Relaxed point defects in MgHg3S4 (I-42m)

Each is one defect in a periodic cell, named by the atoms that it adds and removes. Nearby atoms may have rearranged, and its site needn't be the most stable one. Unless it was free, the lattice is the bulk crystal's, which may come from another functional.

Mg in place of one S atom (Hg18Mg7S23, charge +4), loosely relaxed in r2SCAN:
48
Lattice="2.9297 -8.7891 -5.855 2.9297 8.7891 -5.855 8.7891 -2.9297 5.855" pbc="T T T"
Hg 5.786 -3.314 -9.03
Hg 5.585 3.394 -8.461
Mg 5.556 -0.274 -8.36
Hg 9.235 -0.283 -8.433
S 4.367 -4.422 -7.287
S 7.29 -1.475 -7.326
S 4.396 1.471 -7.331
Hg 6.313 -5.522 -6.165
Mg 3.019 -2.914 -5.934
Mg 8.774 -2.85 -5.845
Hg 5.801 5.91 -5.826
Hg 5.951 0.072 -5.174
S 10.132 -1.315 -4.526
S 4.466 4.217 -4.515
S 7.429 -4.248 -4.384
S 4.296 -1.505 -4.429
S 7.542 1.65 -4.353
S 13.263 -4.259 -4.317
Hg 8.849 -5.861 -2.998
Hg 11.194 -2.866 -2.999
Hg 5.854 -2.839 -2.915
Hg 2.862 0.118 -2.937
Hg 5.988 3.004 -2.822
Hg 8.892 0.101 -2.737
S 10.295 -10.296 -1.517
S 1.467 -1.448 -1.509
S 4.492 1.405 -1.469
S 7.383 -7.224 -1.413
S 10.301 -4.467 -1.401
S 4.497 -4.351 -1.398
S 7.302 -1.359 -1.448
S 10.454 1.559 -1.396
S 7.344 4.578 -1.375
Mg 11.311 5.414 -0.465
Hg 8.582 2.739 -0.19
Mg 5.892 -5.842 -0.094
Hg 8.918 -8.815 -0.018
Hg 8.746 -2.907 -0.042
Mg 5.893 0.021 -0.009
Mg 11.736 -0.028 -0.049
S 10.383 -7.258 1.32
S 7.269 -4.433 1.336
S 4.418 -1.382 1.348
S 10.324 -1.427 1.314
S 7.306 1.382 1.436
Hg 8.836 -5.795 2.722
Hg 5.878 -2.917 2.768
Hg 8.872 -0.087 2.854

Mg in place of one S atom (Hg18Mg7S23, charge -2), loosely relaxed in r2SCAN:
48
Lattice="2.9297 -8.7891 -5.855 2.9297 8.7891 -5.855 8.7891 -2.9297 5.855" pbc="T T T"
Hg 5.949 -3.153 -8.717
Mg 5.943 0.094 -8.5
S 4.36 -4.305 -7.211
S 7.176 -1.46 -7.071
S 4.355 1.256 -7.035
Mg 2.976 -2.779 -5.934
Mg 8.841 -2.765 -5.85
Mg 3.028 2.901 -5.831
Mg 3.06 -8.613 -5.712
Hg 5.475 -6.237 -5.274
Hg 5.884 -0.079 -5.198
S 7.491 -4.256 -4.534
S 10.324 -1.337 -4.523
S 4.468 4.397 -4.507
S 7.502 1.616 -4.366
S 13.32 -4.228 -4.318
S 4.244 -1.605 -4.191
Hg 5.345 -8.988 -3.989
Hg 2.719 -6.363 -3.992
Hg 8.559 -5.899 -2.967
Hg 5.949 -3.189 -2.862
Hg 11.5 -2.829 -2.894
Hg 8.939 0.05 -2.872
Hg 2.957 0.161 -2.765
Hg 5.879 3.014 -2.842
S 7.081 -7.42 -1.644
S 4.359 -4.698 -1.636
S 10.22 -4.458 -1.479
S 7.379 -1.433 -1.512
S 10.366 -10.24 -1.376
S 4.533 1.523 -1.37
S 7.356 4.58 -1.389
S 1.442 -1.345 -1.315
S 10.416 1.486 -1.337
Hg 8.814 -8.426 -0.169
Mg 5.894 -5.886 -0.163
Hg 3.218 -3.018 -0.2
Mg 6.007 0.036 -0.14
Hg 8.822 -2.924 0.055
Hg 8.806 3.007 0.061
S 4.681 -1.465 1.21
S 10.277 -7.003 1.323
S 7.238 -4.468 1.366
S 10.319 -1.363 1.446
S 7.296 1.458 1.398
Hg 5.952 -2.812 2.931
Hg 8.833 -5.699 2.974
Hg 8.818 0.127 2.976

Mg in place of one S atom (Hg18Mg7S23, charge -1, atomic moments summing to 0.6 μB), loosely relaxed in r2SCAN:
48
Lattice="2.9297 -8.7891 -5.855 2.9297 8.7891 -5.855 8.7891 -2.9297 5.855" pbc="T T T"
Hg 5.999 -3.305 -8.647
Mg 5.972 0.019 -8.642
S 4.325 -4.399 -7.163
S 7.259 -1.485 -7.232
S 4.484 1.361 -7.219
Mg 8.849 -2.794 -5.891
Mg 3.074 2.87 -5.882
Mg 2.97 -2.841 -5.825
Hg 5.7 -5.988 -5.435
Hg 5.859 -0.072 -5.421
S 10.304 -1.39 -4.506
S 4.469 4.327 -4.497
Hg 2.847 -6.559 -4.386
S 7.51 -4.181 -4.439
S 7.486 1.549 -4.384
S 13.317 -4.352 -4.279
S 4.314 -1.578 -4.222
Hg 5.666 -8.087 -3.579
Hg 8.703 -5.807 -2.907
Hg 11.542 -2.828 -2.873
Hg 8.883 -0.016 -2.872
Hg 5.908 2.922 -2.866
Hg 2.956 0.078 -2.764
Hg 5.915 -3.131 -2.748
S 4.326 -4.668 -1.596
S 10.18 -10.234 -1.522
S 7.228 -7.258 -1.459
S 10.303 -4.43 -1.388
S 7.328 -1.401 -1.406
S 10.41 1.426 -1.362
S 4.486 1.511 -1.358
S 7.346 4.512 -1.392
S 1.396 -1.345 -1.304
Hg 3.195 -3.002 -0.156
Mg 5.845 -5.811 -0.08
Mg 11.454 5.825 -0.134
Hg 8.866 -8.464 -0.016
Mg 5.9 0.028 -0.031
Hg 8.766 2.873 -0.026
Hg 8.807 -2.92 0.079
S 4.373 -1.321 1.3
S 7.228 -4.427 1.416
S 10.384 -1.391 1.422
S 7.277 1.444 1.449
S 10.377 -7.112 1.492
Hg 5.727 -2.797 2.784
Hg 8.837 0.004 2.914
Hg 8.811 -5.736 2.961

Hg in place of one S atom (Hg19Mg6S23, charge -2), loosely relaxed in r2SCAN:
48
Lattice="2.9297 -8.7891 -5.855 2.9297 8.7891 -5.855 8.7891 -2.9297 5.855" pbc="T T T"
Hg 7.179 -0.571 -9.37
Hg 5.776 -3.234 -8.563
S 4.389 1.675 -7.272
S 4.207 -4.494 -7.074
S 7.12 -1.691 -6.951
Mg 8.845 -2.882 -5.793
Hg 5.664 0.089 -5.803
Mg 2.903 -2.867 -5.743
Mg 14.484 -2.926 -5.733
Hg 5.62 -5.902 -5.393
S 10.326 -1.477 -4.469
S 7.404 1.548 -4.49
S 4.292 4.401 -4.458
S 13.113 -4.486 -4.361
S 7.473 -4.202 -4.319
S 4.299 -1.481 -4.298
Hg 6.573 -7.952 -3.921
Hg 3.083 -6.525 -3.923
Hg 8.866 0.022 -3.037
Hg 5.818 2.881 -3.02
Hg 11.844 -2.82 -2.859
Hg 11.669 3.01 -2.884
Hg 8.743 5.881 -2.89
Hg 5.803 -2.999 -2.764
Hg 2.937 0.061 -2.782
Hg 8.697 -5.659 -2.687
S 4.28 -4.581 -1.576
S 7.382 -1.385 -1.492
S 10.228 -10.296 -1.358
S 7.232 -7.282 -1.382
S 4.463 1.528 -1.404
S 10.228 1.474 -1.393
S 7.201 4.466 -1.449
S 10.39 -4.348 -1.342
S 1.32 -1.309 -1.338
Mg 5.952 0.03 -0.155
Mg 5.789 -5.78 -0.096
Hg 2.958 -2.961 -0.13
Mg 11.675 0.042 -0.027
Hg 8.868 -8.553 0.085
Hg 8.782 -2.892 0.082
Hg 8.61 2.921 0.056
S 4.653 -1.526 1.181
S 7.216 -4.423 1.382
S 10.297 -7.121 1.548
S 10.305 -1.352 1.463
S 7.115 1.438 1.5
Hg 8.664 -0.016 2.901

Hg in place of one S atom (Hg19Mg6S23, charge -1, atomic moments summing to 0.7 μB), relaxed in r2SCAN:
48
Lattice="2.9297 -8.7891 -5.855 2.9297 8.7891 -5.855 8.7891 -2.9297 5.855" pbc="T T T"
Hg 6.707 0.061 -9.414
Hg 5.922 -3.134 -8.545
S 4.389 1.641 -7.271
S 7.319 -1.483 -7.214
S 4.292 -4.471 -7.115
Mg 8.825 -2.849 -5.882
Mg 2.927 -2.897 -5.809
Hg 5.727 0.009 -5.829
Hg 5.806 5.821 -5.837
Hg 5.544 -5.898 -5.368
S 10.28 -1.51 -4.457
S 7.398 1.507 -4.48
S 13.066 -4.591 -4.365
S 7.472 -4.191 -4.407
S 4.297 4.325 -4.421
S 4.305 -1.51 -4.344
Hg 6.498 -7.945 -3.89
Hg 3.285 -5.895 -3.359
Hg 8.835 -0.006 -2.997
Hg 5.834 2.811 -2.963
Hg 5.9 -2.927 -2.859
Hg 11.853 -2.834 -2.893
Hg 11.697 2.864 -2.908
Hg 8.755 5.84 -2.905
Hg 8.737 -5.647 -2.777
Hg 2.982 0.073 -2.802
S 7.214 4.437 -1.45
S 10.272 -10.32 -1.383
S 7.245 -7.243 -1.422
S 4.418 -4.424 -1.421
S 10.395 -4.363 -1.371
S 1.371 -1.421 -1.412
S 7.373 -1.395 -1.417
S 10.237 1.429 -1.386
S 4.44 1.495 -1.351
Mg 5.887 -0.032 -0.091
Mg 11.387 5.551 -0.115
Hg 8.753 -8.703 -0.02
Mg 5.839 -5.822 -0.028
Mg 11.674 0.002 -0.009
Hg 8.548 2.83 0.041
Hg 8.808 -2.943 0.077
S 4.516 -1.488 1.325
S 10.279 -7.233 1.4
S 7.265 -4.458 1.431
S 10.313 -1.398 1.467
S 7.104 1.374 1.527
Hg 8.749 0.009 2.913

One Mg vacancy (Hg48Mg15S64, charge -2), relaxed in r2SCAN:
127
Lattice="0 -11.7188 -11.7101 -11.7188 0 -11.7101 11.7188 0 -11.7101" pbc="T T T"
S -1.524 -10.178 -30.717
Hg 0.004 -11.715 -29.377
Mg -2.918 -8.794 -29.279
S -4.344 -10.194 -27.86
S 1.511 -10.211 -27.868
S -1.521 -7.368 -27.857
Hg 2.938 -11.716 -26.362
Hg 0.01 -8.782 -26.365
Hg -5.894 -8.819 -26.332
Hg -2.894 -5.818 -26.323
S -4.451 -7.265 -24.851
S -7.283 -10.321 -24.835
S -1.405 -10.307 -24.833
S 4.453 -10.309 -24.829
S 1.405 -7.262 -24.828
S -1.403 -4.426 -24.825
Mg 0.002 -11.717 -23.409
Mg 5.88 -11.717 -23.409
Hg -2.937 -8.776 -23.439
Hg 2.941 -8.775 -23.431
Mg 5.856 -5.852 -23.395
Mg -0.002 -5.835 -23.407
Hg -8.871 -8.895 -23.343
Hg -2.846 -2.839 -23.329
S -10.417 -10.423 -22.122
S -1.297 -1.305 -22.12
S -4.441 -10.305 -22.002
S 1.418 -10.3 -21.999
S 7.297 -10.304 -22.009
S -7.277 -7.289 -22.03
S -1.412 -7.274 -21.999
S 4.444 -7.269 -21.983
S -4.44 -4.44 -22.024
S 1.404 -4.416 -22.003
Hg -8.883 -11.635 -20.59
Hg -11.612 -8.877 -20.592
Hg -0.107 -2.839 -20.572
Hg -2.819 -0.072 -20.595
Hg -2.927 -11.717 -20.482
Hg -5.885 -8.796 -20.494
Hg -0.001 -8.787 -20.476
Hg 5.899 -8.813 -20.522
Hg -8.776 -5.886 -20.505
Hg -2.932 -5.837 -20.495
Hg 2.9 -5.814 -20.525
Hg -5.824 -2.923 -20.492
S -7.395 -10.213 -18.98
S -1.515 -10.203 -18.961
S 4.342 -10.182 -18.976
S -10.202 -7.39 -18.983
S -4.336 -7.386 -18.979
S 1.534 -7.373 -18.977
S 7.385 -7.378 -18.98
S -7.38 -4.333 -18.983
S -1.515 -4.331 -18.972
S 4.337 -4.335 -18.976
S -4.316 -1.5 -18.986
S 1.531 -1.533 -19.006
Hg -5.856 -11.714 -17.58
Mg -8.784 -8.786 -17.556
Hg -5.857 -5.858 -17.577
Hg -0.007 -5.867 -17.572
Hg 5.863 -5.857 -17.585
Mg -2.935 -2.927 -17.555
Mg 2.921 -2.921 -17.567
Mg -2.93 -8.791 -17.544
Mg 2.924 -8.792 -17.543
Mg -8.786 -2.928 -17.549
Mg 8.798 -2.923 -17.542
S -1.504 -1.505 -16.161
S -4.327 -10.226 -16.135
S 1.524 -10.19 -16.123
S -7.372 -7.373 -16.134
S -1.498 -7.393 -16.132
S 4.349 -7.37 -16.149
S 1.526 -4.351 -16.147
S -10.214 -4.335 -16.14
S -4.346 -4.341 -16.134
S 7.375 -4.347 -16.146
S -7.386 -1.494 -16.141
S 4.35 -1.525 -16.146
Hg 0.001 -2.931 -14.657
Hg -2.928 -0.002 -14.655
Hg -5.825 -8.79 -14.637
Hg -2.93 -5.886 -14.637
Hg 2.904 -5.9 -14.615
Hg -8.778 -5.829 -14.628
Hg -5.894 -2.929 -14.633
Hg 5.904 -2.9 -14.617
Hg -8.896 -0.097 -14.556
Hg -2.818 -11.632 -14.548
Hg -0.087 -8.894 -14.538
Hg -11.611 -2.84 -14.55
S -4.444 -7.272 -13.09
S 1.409 -7.29 -13.114
S -1.401 -4.452 -13.123
S 4.456 -4.452 -13.14
S -7.284 -4.429 -13.082
S -4.449 -1.405 -13.123
S 1.411 -1.407 -13.121
S 7.288 -1.401 -13.115
S -1.28 -10.439 -12.993
S -10.448 -1.271 -13.002
Hg -2.836 -8.882 -11.832
Hg -8.901 -2.816 -11.812
Mg 0.005 -5.879 -11.701
Mg 5.86 -5.862 -11.715
Hg -2.936 -2.94 -11.725
Hg 2.945 -2.939 -11.728
Mg -5.875 0.001 -11.702
S -1.405 -7.298 -10.301
S -4.44 -4.444 -10.275
S 1.418 -4.444 -10.291
S -7.291 -1.41 -10.297
S -1.412 -1.418 -10.29
S 4.448 -1.413 -10.29
Hg -2.894 -5.899 -8.816
Hg -5.893 -2.905 -8.809
Hg 0.009 -2.934 -8.768
Hg 2.937 0 -8.771
S -1.53 -4.34 -7.267
S -4.338 -1.532 -7.267
S 1.518 -1.512 -7.253
Hg 0.009 -5.861 -5.874
Hg 5.863 -0.004 -5.876
Hg 0 -0.002 -5.781
S -1.52 -1.53 -4.409

One Hg vacancy (Hg47Mg16S64, charge -2), relaxed in r2SCAN:
127
Lattice="0 -11.7188 -11.7101 -11.7188 0 -11.7101 11.7188 0 -11.7101" pbc="T T T"
Hg -2.779 -11.591 -32.074
Hg -0.104 -8.944 -32.048
S -1.413 -10.312 -30.467
Mg -2.903 -8.816 -29.298
Hg 0.001 -5.91 -29.306
Mg 2.915 -8.804 -29.233
S 1.422 -10.3 -28.068
S -1.519 -7.383 -27.851
S -4.326 -10.202 -27.844
Hg 2.796 -11.613 -26.501
Hg 0.105 -8.925 -26.506
Hg -5.84 -8.808 -26.367
Hg -2.914 -5.874 -26.364
Hg 5.849 -8.82 -26.338
Hg 2.905 -5.879 -26.338
S 4.43 -10.363 -24.855
S -1.391 -10.327 -24.886
S 1.352 -7.289 -24.855
S -7.272 -10.296 -24.824
S -4.457 -7.261 -24.834
S -1.422 -4.442 -24.826
Hg -2.896 -8.823 -23.523
Hg 2.924 -8.793 -23.504
Mg -5.861 -11.705 -23.401
Hg -8.824 -8.828 -23.379
Hg 8.798 -8.786 -23.393
Mg -5.858 -5.858 -23.404
Mg -0.017 -5.859 -23.406
Mg 5.859 -5.863 -23.404
Hg -2.892 -2.889 -23.381
Hg 2.93 -2.931 -23.397
Mg 0 0.001 -23.379
S 7.303 -10.352 -21.983
S -10.31 -10.316 -21.952
S -4.429 -10.286 -22.012
S 1.416 -10.308 -22.011
S -7.27 -7.277 -22.003
S -1.432 -7.29 -22.013
S 4.432 -7.29 -22.009
S -4.442 -4.443 -22.004
S 1.365 -4.416 -21.979
S -1.403 -1.407 -21.953
Hg 2.947 -11.712 -20.505
Hg -5.874 -8.812 -20.487
Hg 0.01 -8.782 -20.506
Hg 5.876 -8.817 -20.516
Hg -8.798 -5.875 -20.494
Hg -2.908 -5.842 -20.494
Hg 2.906 -5.846 -20.519
Hg -5.834 -2.909 -20.487
Hg 0.125 -2.786 -20.353
Hg 2.782 -0.131 -20.352
S -7.401 -10.189 -18.993
S -1.526 -10.193 -18.98
S 4.342 -10.202 -18.965
S -10.184 -7.392 -18.99
S -4.331 -7.384 -18.983
S 1.519 -7.381 -18.968
S 7.384 -7.387 -18.986
S -7.381 -4.332 -18.981
S -1.53 -4.322 -18.993
S 4.328 -4.333 -18.986
S -4.314 -1.527 -18.993
S 1.403 -1.408 -18.756
Hg -5.855 -5.859 -17.599
Hg 5.856 -5.86 -17.596
Hg 0 -5.804 -17.599
Mg 2.899 -2.902 -17.587
Hg -5.794 0.001 -17.594
Hg 5.802 -0.002 -17.6
Mg -2.931 -8.786 -17.549
Mg 2.931 -8.789 -17.549
Mg -8.782 -2.93 -17.547
Mg -2.908 -2.91 -17.525
Mg 8.788 -2.929 -17.55
S -1.414 -1.42 -16.353
S -4.35 -10.216 -16.16
S -1.503 -7.369 -16.157
S -10.21 -4.349 -16.156
S -7.362 -1.504 -16.156
S 1.515 -10.209 -16.143
S -7.366 -7.371 -16.137
S 4.348 -7.373 -16.145
S -4.343 -4.348 -16.138
S 1.52 -4.337 -16.139
S 7.372 -4.349 -16.149
S 4.332 -1.521 -16.14
Hg -0.111 -2.807 -14.79
Hg -2.795 -0.121 -14.783
Hg 2.916 -5.845 -14.654
Hg 5.846 -2.915 -14.659
Hg -2.937 -11.711 -14.635
Hg -0.001 -8.78 -14.637
Hg -2.902 -5.848 -14.628
Hg -11.708 -2.937 -14.636
Hg -5.84 -2.909 -14.629
Hg -8.774 -0.009 -14.635
S 1.39 -1.393 -13.177
S -1.402 -10.314 -13.113
S -4.443 -7.276 -13.115
S 1.423 -7.275 -13.112
S 4.458 -4.455 -13.124
S -7.273 -4.446 -13.117
S -1.356 -4.434 -13.14
S -10.313 -1.403 -13.111
S -4.432 -1.359 -13.139
S 7.274 -1.422 -13.116
Hg -2.928 -2.932 -11.786
Hg 2.898 -2.893 -11.814
Mg 0.016 -5.862 -11.69
Mg 0.001 -0.001 -11.724
Mg 5.859 -0.015 -11.696
S -1.357 -7.31 -10.261
S -4.432 -4.438 -10.295
S 1.437 -4.43 -10.303
S -7.303 -1.369 -10.266
S -1.411 -1.416 -10.302
S 4.434 -1.436 -10.301
Hg -2.899 -5.883 -8.804
Hg -5.874 -2.911 -8.804
Hg -0.002 -2.941 -8.794
Hg -2.936 -0.01 -8.796
S -1.518 -4.337 -7.258
S -4.339 -1.518 -7.259
S 1.529 -1.525 -7.27
Hg 0.002 0 -5.889
S -1.511 -1.512 -4.434
